Relaxed point defects in CuLiAs2K4 (C2/m)

Each is one defect in a periodic cell, named by the atoms that it adds and removes. Nearby atoms may have rearranged, and its site needn't be the most stable one. Unless it was free, the lattice is the bulk crystal's, which may come from another functional.

K in place of one As atom (As11Cu6K25Li6, charge +2), relaxed in r2SCAN:
48
Lattice="0 10.0286 0 0.2849 0 -11.7368 -11.7762 5.0143 0.1704" pbc="T T T"
Cu 0.153 10.018 -11.626
K -2.568 1.662 -10.255
As -1.891 5.014 -10.303
K -2.574 8.366 -10.254
As -5.721 10.033 -10.279
K -5.835 3.149 -10.225
K -5.875 6.883 -10.225
K -10.592 8.397 -10.159
K -10.592 11.624 -10.156
K -8.508 4.972 -10.137
Li 0.07 10.019 -8.834
Li -7.699 10.03 -8.74
Li -3.689 5.018 -8.606
K -0.979 3.326 -7.292
As -5.832 5.011 -7.334
K -0.978 6.715 -7.295
K -4.884 8.364 -7.191
As -9.667 10.025 -7.177
As -1.759 10.036 -7.239
K -4.884 11.688 -7.195
K -8.76 6.866 -6.862
K -8.752 13.182 -6.845
Cu 0.142 0.002 -5.905
Cu -3.97 5.019 -5.889
Cu -7.813 10.024 -5.763
As -2.147 5.027 -4.463
K -2.751 1.677 -4.404
K -2.751 8.371 -4.401
As -5.945 10.033 -4.387
K -6.552 3.353 -4.341
As -9.812 5.016 -4.292
K -6.563 6.682 -4.347
K -10.747 8.356 -4.273
K -10.75 11.698 -4.279
Li 0.071 0.002 -2.901
Li -7.886 10.023 -2.858
Li -3.964 5.017 -2.769
K -8.837 6.85 -1.592
K -8.833 13.188 -1.604
K -4.998 8.374 -1.454
K -4.999 11.68 -1.455
K -1.136 3.342 -1.443
K -1.133 6.703 -1.445
As -1.875 10.037 -1.381
As -5.949 5.015 -1.262
As -9.801 10.017 -1.254
Cu -3.979 5.018 0.004
Cu -7.907 10.029 0.11

K in place of one As atom (As11Cu6K25Li6, charge -2, atomic moments summing to 0.9 μB), loosely relaxed in r2SCAN:
48
Lattice="0 10.0286 0 0.2849 0 -11.7368 -11.7762 5.0143 0.1704" pbc="T T T"
Cu -0.067 10.028 -11.703
K -2.533 1.643 -10.291
As -1.864 5.036 -10.28
K -8.935 5.081 -10.314
K -2.529 8.423 -10.283
K -6.044 3.231 -10.17
K -5.956 6.87 -10.175
As -5.646 10.084 -10.242
K -10.496 8.345 -10.149
K -10.476 11.638 -10.132
Li -7.752 9.915 -8.773
Li 0.051 10.032 -8.8
Li -3.603 4.995 -8.564
K -0.846 3.203 -7.329
K -0.871 6.775 -7.317
As -5.62 4.983 -7.174
K -4.892 8.362 -7.224
K -4.887 11.663 -7.238
As -9.692 10.03 -7.066
As -1.866 10.007 -7.143
K -8.701 6.84 -6.918
K -8.738 13.24 -6.929
Cu 0.13 10.03 -5.886
Cu -3.761 4.993 -5.779
Cu -7.813 10.022 -5.743
K -2.783 1.686 -4.402
As -1.93 5.024 -4.386
K -2.778 8.348 -4.387
As -5.935 10.027 -4.397
K -6.599 3.324 -4.338
As -9.797 5.011 -4.262
K -6.614 6.673 -4.341
K -10.722 8.293 -4.231
K -10.718 11.753 -4.223
Li -7.878 10.027 -2.902
Li -3.819 5.009 -2.811
Li -11.643 5.02 -2.505
As -2.144 10.038 -1.584
K -8.778 6.862 -1.515
K -8.791 13.214 -1.522
K -1.029 3.212 -1.368
K -1.009 6.85 -1.35
K -5.053 8.39 -1.401
K -5.059 11.69 -1.408
As -5.826 5.013 -1.349
As -9.738 10.025 -1.322
Cu -3.921 5.014 -0.007
Cu -7.845 10.024 0.098

K in place of one As atom (As11Cu6K25Li6, charge -4), relaxed in r2SCAN:
48
Lattice="0 10.0286 0 0.2849 0 -11.7368 -11.7762 5.0143 0.1704" pbc="T T T"
Cu -0.145 0.268 -11.632
Cu -7.555 10.029 -11.609
K -2.578 1.737 -10.262
K -9.091 5.056 -10.3
As -1.878 5.11 -10.297
K -2.476 8.467 -10.274
K -6.068 3.26 -10.194
K -5.937 6.845 -10.19
K -10.516 8.397 -10.198
As -5.621 10.074 -10.23
K -10.459 11.601 -10.095
Li -7.726 9.927 -8.765
Li -0.046 10.061 -8.769
Li -3.604 4.983 -8.539
K -0.867 3.181 -7.352
K -0.89 6.731 -7.318
K -4.874 8.357 -7.214
K -4.878 11.681 -7.22
As -5.635 5.032 -7.149
As -1.909 9.962 -7.086
K -8.759 6.789 -7
As -9.667 9.967 -7.038
K -8.739 13.169 -6.92
Cu 0.133 9.969 -5.898
Cu -3.745 4.965 -5.765
Cu -7.783 9.997 -5.713
K -2.762 1.656 -4.393
K -6.575 3.362 -4.358
As -1.872 4.95 -4.39
K -6.648 6.724 -4.371
K -2.782 8.271 -4.366
As -5.874 10.049 -4.391
As -9.813 4.989 -4.251
K -10.705 8.257 -4.247
K -10.72 11.723 -4.239
Li -3.793 5.025 -2.855
Li -7.86 10.025 -2.946
Li -11.645 4.997 -2.464
As -2.143 9.998 -1.583
K -8.764 6.875 -1.51
K -8.704 13.171 -1.544
K -1.056 3.238 -1.369
As -5.82 5.037 -1.426
K -5.046 8.389 -1.392
K -5.03 11.703 -1.413
K -0.99 6.836 -1.333
As -9.702 10.046 -1.342
Cu -3.914 5.027 -0.059

K in place of one As atom (As11Cu6K25Li6, charge +1, atomic moments summing to 0.5 μB), relaxed in r2SCAN:
48
Lattice="0 10.0286 0 0.2849 0 -11.7368 -11.7762 5.0143 0.1704" pbc="T T T"
Cu 0.014 9.784 -11.676
K -2.535 1.624 -10.282
As -1.886 4.982 -10.3
K -2.58 8.343 -10.261
As -5.712 10.062 -10.271
K -5.876 3.2 -10.211
K -8.705 4.886 -10.198
K -5.99 6.879 -10.203
K -10.55 8.371 -10.124
K -10.591 11.594 -10.147
Li 0.098 9.995 -8.861
Li -7.708 10.02 -8.74
Li -3.664 5.009 -8.594
K -0.933 3.299 -7.302
As -5.751 5.006 -7.272
K -0.956 6.725 -7.305
K -4.87 8.361 -7.194
As -1.761 10.026 -7.233
As -9.669 10.097 -7.158
K -4.875 11.681 -7.213
K -8.713 6.923 -6.854
K -8.746 13.262 -6.854
Cu 0.141 0.01 -5.893
Cu -3.894 5.005 -5.846
Cu -7.812 10.068 -5.761
K -2.771 1.7 -4.43
As -2.063 5.04 -4.434
K -2.756 8.379 -4.41
As -5.943 10.033 -4.392
K -6.563 3.343 -4.336
As -9.805 5.032 -4.264
K -6.566 6.675 -4.336
K -10.73 8.363 -4.271
K -10.742 11.722 -4.273
Li 0.035 0.015 -2.914
Li -7.879 10.024 -2.862
Li -3.925 5.025 -2.797
K -8.858 13.2 -1.572
K -8.828 6.843 -1.547
As -1.976 10.073 -1.484
K -5.01 11.696 -1.451
K -1.122 3.336 -1.438
K -1.115 6.74 -1.418
K -5 8.391 -1.446
As -5.916 5.029 -1.292
As -9.783 10.014 -1.263
Cu -3.972 5.02 0.004
Cu -7.891 10.048 0.102

K in place of one As atom (As11Cu6K25Li6, charge -1, atomic moments summing to 0.4 μB), loosely relaxed in r2SCAN:
48
Lattice="0 10.0286 0 0.2849 0 -11.7368 -11.7762 5.0143 0.1704" pbc="T T T"
Cu -0.111 0.214 -11.626
As -1.868 5.052 -10.28
K -2.498 8.418 -10.273
As -5.667 10.04 -10.256
K -2.575 1.685 -10.249
K -6.024 3.205 -10.191
K -8.954 5.017 -10.191
K -5.982 6.842 -10.195
K -10.533 8.391 -10.133
K -10.461 11.616 -10.102
Li 0.021 9.983 -8.859
Li -7.707 9.962 -8.748
Li -3.632 5.019 -8.58
K -0.904 3.272 -7.307
K -0.868 6.775 -7.324
As -5.653 5.008 -7.187
K -4.845 8.369 -7.214
K -4.881 11.677 -7.22
As -9.653 9.949 -7.094
As -1.814 10.055 -7.147
K -8.723 6.771 -6.909
K -8.721 13.146 -6.9
Cu -3.793 5.009 -5.785
Cu -7.787 9.981 -5.735
Cu -11.631 15.03 -5.69
K -2.772 1.683 -4.405
As -1.946 5.011 -4.398
K -2.765 8.332 -4.414
As -5.902 10.026 -4.391
K -6.563 3.343 -4.328
K -6.583 6.689 -4.333
K -10.71 11.707 -4.253
As -9.774 4.992 -4.237
K -10.711 8.299 -4.247
Li -7.862 10.042 -2.908
Li 0.036 10.034 -2.891
Li -3.839 5.025 -2.82
As -2.05 10.001 -1.566
K -8.811 6.878 -1.494
K -8.794 13.219 -1.514
K -1.062 3.262 -1.377
K -1.059 6.768 -1.373
K -5.015 8.387 -1.422
K -5.003 11.683 -1.416
As -5.838 5.02 -1.341
As -9.739 10.053 -1.309
Cu -3.938 5.022 0.007
Cu -7.851 10.034 0.091

K in place of one As atom (As11Cu6K25Li6, charge -3, atomic moments summing to 0.4 μB), loosely relaxed in r2SCAN:
48
Lattice="0 10.0286 0 0.2849 0 -11.7368 -11.7762 5.0143 0.1704" pbc="T T T"
Cu -0.149 0.203 -11.663
K -2.57 1.712 -10.259
K -9.074 5 -10.297
As -1.856 5.093 -10.277
K -2.492 8.45 -10.274
K -6.08 3.231 -10.178
K -5.969 6.841 -10.191
K -10.512 8.391 -10.174
As -5.642 10.052 -10.238
K -10.447 11.621 -10.101
Li -7.725 9.944 -8.757
Li -0.014 10.021 -8.803
Li -3.617 5.01 -8.571
K -0.862 3.22 -7.337
K -0.875 6.769 -7.328
As -5.628 5.018 -7.16
K -4.858 8.363 -7.212
K -4.881 11.675 -7.227
As -9.663 9.941 -7.052
As -1.882 10.026 -7.111
K -8.746 6.767 -6.962
K -8.739 13.147 -6.932
Cu 0.12 9.996 -5.874
Cu -3.762 4.991 -5.76
Cu -7.791 9.988 -5.708
K -2.763 1.677 -4.399
K -6.562 3.338 -4.35
As -1.897 4.991 -4.392
K -6.618 6.703 -4.355
K -2.758 8.313 -4.394
As -5.882 10.028 -4.391
As -9.797 4.983 -4.263
K -10.704 8.277 -4.242
K -10.719 11.719 -4.24
Li -7.864 10.038 -2.935
Li -3.807 5.023 -2.839
Li -11.653 5.002 -2.507
As -2.138 10.013 -1.6
K -8.768 6.9 -1.519
K -8.727 13.205 -1.542
K -1.06 3.244 -1.367
As -5.809 5.013 -1.376
K -5.04 8.382 -1.403
K -5.036 11.682 -1.405
K -1.011 6.841 -1.339
As -9.722 10.072 -1.336
Cu -3.916 5.012 -0.007
Cu -7.852 10.039 0.114

Li in place of one As atom (As11Cu6K24Li7, charge -2, atomic moments summing to 0.8 μB), relaxed in r2SCAN:
48
Lattice="0 10.0286 0 0.2849 0 -11.7368 -11.7762 5.0143 0.1704" pbc="T T T"
K -2.509 1.656 -10.297
Li -9.686 5.009 -10.265
As -1.805 5.019 -10.291
K -2.528 8.366 -10.276
K -6.302 3.348 -10.183
K -6.271 6.733 -10.191
As -5.687 10.071 -10.213
K -10.419 8.359 -10.141
K -10.425 11.695 -10.139
Li 0.037 10.009 -8.797
Li -3.629 5.002 -8.655
Li -7.677 9.989 -8.701
K -0.854 3.241 -7.32
K -0.868 6.755 -7.328
K -4.836 8.348 -7.227
K -4.834 11.694 -7.235
As -5.548 5.004 -7.121
K -8.732 6.745 -7.084
As -9.609 10.037 -7.11
As -1.843 10.005 -7.138
K -8.733 13.332 -7.068
Cu -7.751 10.037 -5.75
Cu 0.115 10.017 -5.848
Cu -3.683 4.995 -5.746
K -2.767 1.706 -4.404
As -1.808 5.011 -4.388
K -2.764 8.319 -4.382
As -5.883 10.037 -4.389
K -6.611 3.34 -4.327
As -9.788 5.009 -4.267
K -6.633 6.703 -4.336
K -10.601 8.311 -4.262
K -10.61 11.733 -4.263
Li -3.753 5.021 -2.882
Li -7.808 10.031 -2.872
Li -11.703 5.013 -2.613
As -2.116 10.054 -1.574
K -1.015 3.25 -1.372
As -5.734 5.032 -1.414
K -8.819 6.742 -1.359
K -1.013 6.807 -1.357
K -5.024 8.381 -1.377
K -5.031 11.726 -1.385
K -8.836 13.315 -1.369
As -9.683 10.026 -1.305
Cu -3.901 5.014 0.015
Cu -0.306 9.914 -0.006
Cu -7.829 10.032 0.109

Li in place of one As atom (As11Cu6K24Li7, charge -4), relaxed in r2SCAN:
48
Lattice="0 10.0286 0 0.2849 0 -11.7368 -11.7762 5.0143 0.1704" pbc="T T T"
Cu -7.535 10.015 -11.615
K -2.514 1.686 -10.31
As -1.815 5.078 -10.293
K -2.457 8.429 -10.293
K -6.31 3.319 -10.19
Li -9.712 5.014 -10.244
K -6.258 6.715 -10.198
K -10.423 8.34 -10.188
As -5.652 10.042 -10.201
K -10.384 11.68 -10.126
Li -3.636 5.008 -8.654
Li -7.699 9.981 -8.721
Li 0.003 10.052 -8.747
K -0.846 3.205 -7.355
K -0.859 6.757 -7.322
K -4.854 8.35 -7.242
K -4.856 11.709 -7.242
As -5.536 5.024 -7.089
K -8.748 6.709 -7.146
As -9.616 9.987 -7.063
As -1.909 9.989 -7.104
K -8.748 13.299 -7.08
Cu 0.104 9.996 -5.87
Cu -3.661 4.996 -5.726
Cu -7.747 10.023 -5.729
K -2.764 1.688 -4.387
As -1.767 4.982 -4.383
K -2.788 8.291 -4.365
As -5.855 10.055 -4.397
K -6.642 3.348 -4.335
As -9.803 5.009 -4.286
K -6.686 6.733 -4.343
K -10.606 8.277 -4.248
K -10.611 11.746 -4.246
Li -3.73 5.022 -2.908
Li -7.801 10.028 -2.908
Li -11.67 4.998 -2.519
As -2.159 10.018 -1.581
As -5.72 5.027 -1.47
K -1.001 3.209 -1.362
K -5.05 8.364 -1.353
K -5.061 11.717 -1.379
K -8.823 13.307 -1.359
K -8.851 6.725 -1.332
K -0.97 6.839 -1.348
As -9.655 10.032 -1.341
Cu -0.249 0.13 -0.043
Cu -3.902 5.016 -0.002

Li in place of one As atom (As11Cu6K24Li7, charge -1, atomic moments summing to 0.4 μB), relaxed in r2SCAN:
48
Lattice="0 10.0286 0 0.2849 0 -11.7368 -11.7762 5.0143 0.1704" pbc="T T T"
Cu -0.104 0.194 -11.65
K -2.577 1.685 -10.256
Li -9.695 5.026 -10.291
As -1.801 5.021 -10.281
K -2.544 8.36 -10.289
K -6.301 3.324 -10.158
K -6.274 6.721 -10.177
As -5.679 10.042 -10.225
K -10.461 8.348 -10.144
K -10.428 11.64 -10.102
Li 0.035 9.934 -8.878
Li -3.635 5.016 -8.65
Li -7.655 9.996 -8.706
K -0.889 3.286 -7.293
K -0.859 6.745 -7.305
K -4.815 8.359 -7.228
As -1.77 10.045 -7.163
K -4.833 11.709 -7.227
As -5.558 5.013 -7.124
K -8.702 6.657 -7.09
As -9.598 9.935 -7.135
K -8.688 13.23 -7.039
Cu -7.743 9.984 -5.756
Cu -11.611 5.004 -5.689
Cu -3.697 5.018 -5.749
K -2.766 1.702 -4.403
As -1.835 5.007 -4.376
K -2.767 8.303 -4.416
As -5.878 10.038 -4.392
K -6.602 3.343 -4.309
As -9.751 4.999 -4.259
K -6.617 6.709 -4.334
K -10.604 8.307 -4.264
K -10.608 11.712 -4.265
Li -3.787 5.022 -2.867
Li 0.04 10.034 -2.923
Li -7.806 10.063 -2.869
As -2.038 9.984 -1.581
K -1.029 3.258 -1.38
As -5.758 5.02 -1.368
K -1.046 6.747 -1.382
K -8.815 6.817 -1.386
K -5.011 8.366 -1.397
K -4.984 11.713 -1.381
As -9.691 10.081 -1.289
K -8.858 13.371 -1.342
Cu -3.91 5.015 0.039
Cu -7.826 10.059 0.109

Li in place of one As atom (As11Cu6K24Li7, charge -3, atomic moments summing to 0.4 μB), relaxed in r2SCAN:
48
Lattice="0 10.0286 0 0.2849 0 -11.7368 -11.7762 5.0143 0.1704" pbc="T T T"
K -2.498 1.659 -10.291
Li -9.691 5.024 -10.256
As -1.809 5.044 -10.294
K -2.489 8.396 -10.302
K -6.322 3.326 -10.183
K -6.261 6.728 -10.187
K -10.419 8.347 -10.174
As -5.669 10.057 -10.206
K -10.398 11.674 -10.117
Li 0.046 9.979 -8.791
Li -3.637 5.004 -8.661
Li -7.691 9.959 -8.713
K -0.844 3.227 -7.331
K -0.854 6.763 -7.326
K -4.834 8.356 -7.239
K -4.848 11.703 -7.242
As -5.545 5.013 -7.107
K -8.752 6.681 -7.117
As -9.611 9.959 -7.073
As -1.864 10.022 -7.134
K -8.733 13.257 -7.051
Cu 0.109 9.998 -5.852
Cu -3.679 5.001 -5.737
Cu -7.747 9.999 -5.726
K -2.766 1.695 -4.397
As -1.803 5.004 -4.381
K -2.766 8.316 -4.382
As -5.855 10.042 -4.396
K -6.629 3.338 -4.323
As -9.79 4.993 -4.276
K -6.671 6.724 -4.34
K -10.619 11.73 -4.257
K -10.611 8.282 -4.245
Li -3.759 5.025 -2.886
Li -7.804 10.053 -2.906
Li -11.689 5.043 -2.581
As -2.139 10.015 -1.585
K -1.014 3.227 -1.37
As -5.742 5.013 -1.424
K -5.045 8.365 -1.363
K -5.037 11.712 -1.377
K -8.855 13.369 -1.351
K -8.838 6.788 -1.346
K -0.987 6.833 -1.349
As -9.669 10.087 -1.336
Cu -0.252 10.1 -0.054
Cu -3.908 5.009 0.013
Cu -7.827 10.052 0.114

Cu in place of one As atom (As11Cu7K24Li6, charge -2, atomic moments summing to 0.8 μB), relaxed in r2SCAN:
48
Lattice="0 10.0286 0 0.2849 0 -11.7368 -11.7762 5.0143 0.1704" pbc="T T T"
Cu -7.548 10.031 -11.614
K -2.494 1.644 -10.291
Cu -9.69 5.032 -10.252
As -1.802 5.014 -10.289
K -2.505 8.366 -10.279
K -6.43 3.373 -10.18
K -6.393 6.71 -10.182
As -5.692 10.064 -10.204
K -10.398 8.298 -10.14
K -10.404 11.758 -10.142
Li 0.162 10.006 -8.862
Li -3.662 5.002 -8.686
Li -7.667 10.013 -8.69
K -0.857 3.254 -7.321
K -0.869 6.741 -7.327
K -8.751 6.699 -7.163
K -4.828 8.352 -7.227
As -1.791 10.008 -7.189
K -4.827 11.716 -7.235
K -8.761 13.37 -7.151
As -5.568 5.018 -7.125
As -9.59 10.026 -7.114
Cu 0.125 10.018 -5.853
Cu -3.7 5.001 -5.754
Cu -7.731 10.036 -5.747
K -2.748 1.693 -4.4
As -1.825 5.009 -4.389
K -2.748 8.325 -4.388
As -5.862 10.045 -4.378
K -6.658 3.338 -4.321
As -9.778 5.01 -4.281
K -6.674 6.716 -4.326
K -10.579 8.309 -4.265
K -10.589 11.733 -4.262
Li -3.785 5.019 -2.885
Li -7.789 10.031 -2.851
Li -11.704 15.029 -2.66
As -2.048 10.045 -1.523
K -1.017 3.257 -1.374
As -5.755 5.035 -1.393
K -1.02 6.784 -1.363
K -5.015 8.373 -1.361
K -5.014 11.738 -1.364
K -8.898 6.681 -1.265
As -9.68 10.018 -1.292
K -8.911 13.357 -1.275
Cu -3.919 5.012 0.036
Cu -0.141 9.914 -0.042

Cu in place of one As atom (As11Cu7K24Li6, charge -4), relaxed in r2SCAN:
48
Lattice="0 10.0286 0 0.2849 0 -11.7368 -11.7762 5.0143 0.1704" pbc="T T T"
Cu 0.165 0.119 -11.732
Cu -7.541 10.017 -11.611
K -2.493 1.678 -10.301
As -1.813 5.082 -10.289
K -2.456 8.425 -10.287
K -6.416 3.323 -10.204
Cu -9.675 5.008 -10.224
K -6.393 6.664 -10.195
K -10.402 8.31 -10.177
As -5.669 10.02 -10.195
K -10.382 11.77 -10.135
Li 0.119 10.059 -8.836
Li -3.677 5.007 -8.695
Li -7.691 9.987 -8.708
K -0.852 3.223 -7.357
K -0.869 6.744 -7.322
K -8.784 6.675 -7.235
K -4.846 8.345 -7.244
K -4.849 11.716 -7.239
K -8.768 13.344 -7.164
As -5.562 5.025 -7.098
As -9.595 9.995 -7.072
As -1.861 9.992 -7.149
Cu 0.109 9.998 -5.87
Cu -3.679 4.994 -5.744
Cu -7.728 10.033 -5.724
K -2.746 1.676 -4.378
As -1.787 4.976 -4.392
K -2.773 8.294 -4.364
As -5.836 10.054 -4.383
K -6.681 3.339 -4.325
As -9.792 5.017 -4.302
K -6.721 6.744 -4.339
K -10.585 8.292 -4.259
K -10.591 11.751 -4.254
Li -3.759 5.011 -2.913
Li -7.778 10.038 -2.874
Li -11.668 4.999 -2.572
As -5.738 5.015 -1.454
As -2.072 10.002 -1.531
K -1.001 3.209 -1.353
K -0.983 6.804 -1.357
K -5.033 11.716 -1.363
K -5.023 8.34 -1.329
As -9.66 10.055 -1.328
K -8.888 13.37 -1.268
K -8.903 6.698 -1.247
Cu -3.919 5.01 0.014

Cu in place of one As atom (As11Cu7K24Li6, charge -1, atomic moments summing to 0.4 μB), relaxed in r2SCAN:
48
Lattice="0 10.0286 0 0.2849 0 -11.7368 -11.7762 5.0143 0.1704" pbc="T T T"
Cu 0.054 10.059 -11.706
Cu -7.541 10.052 -11.611
K -2.538 1.655 -10.292
As -1.799 5.002 -10.286
K -2.535 8.348 -10.292
K -6.406 3.353 -10.153
Cu -9.686 5.052 -10.245
K -6.382 6.714 -10.161
As -5.679 10.055 -10.212
K -10.435 8.317 -10.131
K -10.422 11.703 -10.119
Li 0.192 9.911 -8.969
Li -3.664 5.009 -8.681
Li -7.65 10.012 -8.697
K -0.89 3.311 -7.284
K -0.867 6.73 -7.309
K -8.716 6.657 -7.158
K -4.808 8.357 -7.233
As -1.683 10.047 -7.247
K -4.817 11.723 -7.237
As -5.571 5.021 -7.122
As -9.589 9.968 -7.131
K -8.707 13.299 -7.113
Cu -7.727 10.01 -5.759
Cu -11.593 5.005 -5.698
Cu -3.71 5.015 -5.749
K -2.75 1.701 -4.421
As -1.849 5.011 -4.371
K -2.752 8.317 -4.426
As -5.857 10.044 -4.395
K -6.649 3.338 -4.293
As -9.744 4.999 -4.262
K -6.659 6.717 -4.315
K -10.58 8.308 -4.26
K -10.583 11.711 -4.261
Li 0.028 10.032 -2.966
Li -3.819 5.023 -2.863
Li -7.785 10.052 -2.854
As -1.999 10.008 -1.556
K -1.029 3.268 -1.387
K -1.05 6.744 -1.38
K -5.009 8.365 -1.378
K -4.993 11.73 -1.372
As -5.789 5.029 -1.345
K -8.919 6.735 -1.256
As -9.681 10.058 -1.277
K -8.978 13.411 -1.201
Cu -3.932 5.011 0.056

Cu in place of one As atom (As11Cu7K24Li6, charge -3, atomic moments summing to 0.4 μB), relaxed in r2SCAN:
48
Lattice="0 10.0286 0 0.2849 0 -11.7368 -11.7762 5.0143 0.1704" pbc="T T T"
Cu -7.544 10.038 -11.609
K -2.482 1.664 -10.296
As -1.819 5.05 -10.293
K -2.469 8.397 -10.294
K -6.439 3.337 -10.185
Cu -9.674 5.021 -10.247
K -6.396 6.686 -10.177
K -10.399 8.315 -10.157
As -5.671 10.043 -10.199
K -10.381 11.738 -10.13
Li 0.174 10.006 -8.889
Li -3.675 5.011 -8.689
Li -7.686 9.976 -8.703
K -0.847 3.242 -7.338
K -0.855 6.741 -7.328
K -8.779 6.644 -7.211
K -4.833 8.359 -7.244
As -1.797 10.008 -7.19
K -4.835 11.722 -7.245
As -5.565 5.026 -7.107
As -9.59 9.954 -7.066
K -8.758 13.297 -7.134
Cu 0.121 9.997 -5.854
Cu -3.697 5.005 -5.741
Cu -7.724 10.019 -5.719
K -2.746 1.68 -4.397
As -1.818 4.993 -4.38
K -2.759 8.31 -4.388
As -5.825 10.053 -4.388
K -6.671 3.335 -4.312
As -9.783 5 -4.279
K -6.703 6.741 -4.339
K -10.597 11.727 -4.254
K -10.59 8.293 -4.249
Li -3.786 5.018 -2.886
Li -7.778 10.056 -2.889
Li -11.7 5.018 -2.636
As -2.066 10.003 -1.536
K -1.013 3.231 -1.356
As -5.767 5.017 -1.412
K -1.002 6.794 -1.36
K -5.027 11.721 -1.361
K -5.028 8.356 -1.34
As -9.658 10.08 -1.329
K -8.901 6.734 -1.247
K -8.934 13.403 -1.247
Cu -0.119 0.088 -0.044
Cu -3.939 5.014 0.035

One K vacancy (As24Cu12K47Li12, charge -1), relaxed in r2SCAN:
95
Lattice="7.9932 10.0286 -5.982 7.9932 -10.0286 -5.982 -15.5592 0 -5.6411" pbc="T T T"
As 2.297 -0.068 -16.261
Li 0.336 -0.03 -14.742
Li -3.6 4.979 -14.537
K 3.015 1.768 -13.391
As 6.254 0.034 -13.266
K -0.631 3.322 -13.292
K -0.792 -3.343 -13.164
K 3.157 -1.673 -13.22
As -1.581 -0.007 -13.157
As -5.41 -5.011 -13.142
K -4.742 -1.722 -13.075
K -4.698 1.645 -13.098
As -5.532 4.951 -13.033
Cu 8.115 0.024 -11.872
Cu 0.274 0.001 -11.762
Cu -3.592 -5.019 -11.708
Cu -3.643 4.979 -11.678
Cu 4.26 5.044 -11.728
As 6.033 -4.94 -10.513
K 13.084 -1.757 -10.478
As 9.98 0.002 -10.482
K 13.032 1.666 -10.49
K 9.168 -3.327 -10.437
K 5.269 -1.657 -10.365
As 2.131 0.029 -10.372
K 5.202 1.721 -10.437
K 9.195 3.323 -10.437
As 6.13 5.011 -10.354
K -2.655 -8.303 -10.252
K 1.338 -6.683 -10.327
As -1.767 -5.009 -10.266
K 1.359 -3.321 -10.333
K -2.594 -1.694 -10.26
K -2.567 1.699 -10.3
K 1.337 3.353 -10.311
As -1.769 5.014 -10.311
K 1.341 6.74 -10.292
K -2.58 8.348 -10.265
K -6.478 -3.671 -10.173
As -5.703 -0.087 -10.232
K -6.523 3.258 -10.194
K -6.52 6.643 -10.21
Li 4.183 -5.055 -8.852
Li 8.05 -0.044 -8.928
Li 0.216 -9.978 -8.804
Li -3.751 -5.055 -8.755
Li 0.215 0.011 -8.805
Li -3.721 5.017 -8.764
Li 4.153 5.018 -8.844
Li -7.62 -0.045 -8.681
K 3.087 -8.304 -7.353
K 6.909 -3.663 -7.435
As 6.132 -0.087 -7.378
K 6.955 3.255 -7.417
K 6.953 6.64 -7.398
K -0.908 -6.685 -7.282
As 2.198 -5.007 -7.344
K -0.93 -3.323 -7.275
K 3.022 -1.695 -7.349
K 2.999 1.698 -7.308
K -0.905 3.351 -7.299
As -5.699 5.011 -7.254
As 2.2 5.015 -7.298
K -0.911 6.738 -7.316
K 3.011 8.348 -7.345
K -8.737 -3.33 -7.17
K -4.839 -1.658 -7.246
As -1.701 0.028 -7.238
K -4.772 1.72 -7.172
K -8.763 3.32 -7.174
As -5.601 -4.939 -7.095
K -12.654 -1.755 -7.132
As -9.55 0.001 -7.126
K -12.601 1.669 -7.112
K 7.984 -7.092 -6
Cu 7.994 -0.065 -5.984
Cu 7.995 9.791 -5.983
Cu 4.022 -5.019 -5.901
Cu -3.829 5.044 -5.88
Cu 4.074 4.98 -5.931
Cu 0.156 0.001 -5.847
Cu -7.684 0.025 -5.736
As 5.964 4.948 -4.576
As 5.84 -5.012 -4.468
K 5.171 -1.722 -4.535
As 2.011 -0.005 -4.452
K 5.129 1.644 -4.508
K 1.222 -3.341 -4.442
K -2.726 -1.673 -4.39
As -5.822 0.034 -4.341
K 1.064 3.326 -4.321
K -2.586 1.768 -4.219
Li 4.031 4.978 -3.073
Li 0.094 -0.03 -2.867
As -1.866 -0.069 -1.347
